Relaxed crystal structures

BiICl2 (C2/m), relaxed in r2SCAN+rVV10:
{"group": "C2/m", "cell": {"a": 6.782, "b": 13.076, "c": 6.478, "beta": 101.18}, "sites": [["Bi", "4g", 0, 0.1644, 0], ["I", "4i", 0.229, 0, 0.2879], ["Cl", "8j", 0.2154, 0.3156, 0.2414]]}

Ca3Bi2Te6 (R-3m), relaxed in r2SCAN+rVV10:
{"group": "R-3m", "cell": {"a": 4.446, "c": 64.549}, "sites": [["Ca", "3a", 0, 0, 0], ["Ca", "6c", 0, 0, 0.2762], ["Bi", "6c", 0, 0, 0.4509], ["Te", "6c", 0, 0, 0.0858], ["Te", "6c", 0, 0, 0.1899], ["Te", "6c", 0, 0, 0.3619]]}

Bi4Te5S (Cm), relaxed in r2SCAN+rVV10:
{"group": "Cm", "cell": {"a": 20.866, "b": 4.335, "c": 7.49, "beta": 97.09}, "sites": [["Bi", "2a", 0, 0, 0], ["Bi", "2a", 0.2017, 0, 0.4103], ["Bi", "2a", 0.4974, 0, 0.5204], ["Bi", "2a", 0.6968, 0, 0.9108], ["Te", "2a", 0.0997, 0, 0.7068], ["Te", "2a", 0.2827, 0, 0.0997], ["Te", "2a", 0.5962, 0, 0.21], ["Te", "2a", 0.7838, 0, 0.6107], ["Te", "2a", 0.9161, 0, 0.3146], ["S", "2a", 0.4359, 0, 0.8204]]}

Bi4Te5S (R-3m), relaxed in r2SCAN+rVV10:
{"group": "R-3m", "cell": {"a": 4.324, "c": 61.965}, "sites": [["S", "3a", 0, 0, 0], ["Te", "3b", 0, 0, 0.5], ["Te", "6c", 0, 0, 0.1051], ["Bi", "6c", 0, 0, 0.2001], ["Bi", "6c", 0, 0, 0.3059], ["Te", "6c", 0, 0, 0.3889]]}

Bi2Te2S (R-3m), relaxed in r2SCAN+rVV10:
{"group": "R-3m", "cell": {"a": 4.256, "c": 30.538}, "sites": [["S", "3a", 0, 0, 0], ["Bi", "6c", 0, 0, 0.3901], ["Te", "6c", 0, 0, 0.2185]]}

Bi2Te2S (R-3m), relaxed in rev-vdW-DF2:
{"group": "R-3m", "cell": {"a": 4.275, "c": 30.162}, "sites": [["S", "3a", 0, 0, 0], ["Bi", "6c", 0, 0, 0.3909], ["Te", "6c", 0, 0, 0.2162]]}

Bi2OSe2 (P4/nmm), relaxed in r2SCAN+rVV10:
{"group": "P4/nmm", "origin": 2, "cell": {"a": 4.04, "c": 14.621}, "sites": [["Bi", "2c", 0.25, 0.25, 0.0835], ["Bi", "2c", 0.25, 0.25, 0.6365], ["O", "2a", 0.75, 0.25, 0], ["Se", "2c", 0.25, 0.25, 0.3999], ["Se", "2c", 0.25, 0.25, 0.8168]]}

Bi2SnTe4 (R-3m), relaxed in r2SCAN+rVV10:
{"group": "R-3m", "cell": {"a": 4.416, "c": 42.382}, "sites": [["Bi", "6c", 0, 0, 0.4253], ["Sn", "3a", 0, 0, 0], ["Te", "6c", 0, 0, 0.132], ["Te", "6c", 0, 0, 0.2897]]}

LaBiOS2 (P4/nmm), relaxed in r2SCAN+rVV10:
{"group": "P4/nmm", "origin": 2, "cell": {"a": 4.031, "c": 13.976}, "sites": [["La", "2c", 0.25, 0.25, 0.0895], ["Bi", "2c", 0.25, 0.25, 0.6303], ["O", "2a", 0.75, 0.25, 0], ["S", "2c", 0.25, 0.25, 0.3902], ["S", "2c", 0.25, 0.25, 0.8084]]}

LaBiOS2 (P21/m), relaxed in r2SCAN+rVV10:
{"group": "P2_1/m", "cell": {"a": 4.055, "b": 4.032, "c": 13.989, "beta": 89.42}, "sites": [["La", "2e", 0.2474, 0.25, 0.0891], ["Bi", "2e", 0.2726, 0.25, 0.6313], ["O", "2e", 0.7503, 0.25, 0.0002], ["S", "2e", 0.2756, 0.25, 0.3896], ["S", "2e", 0.2569, 0.25, 0.8092]]}
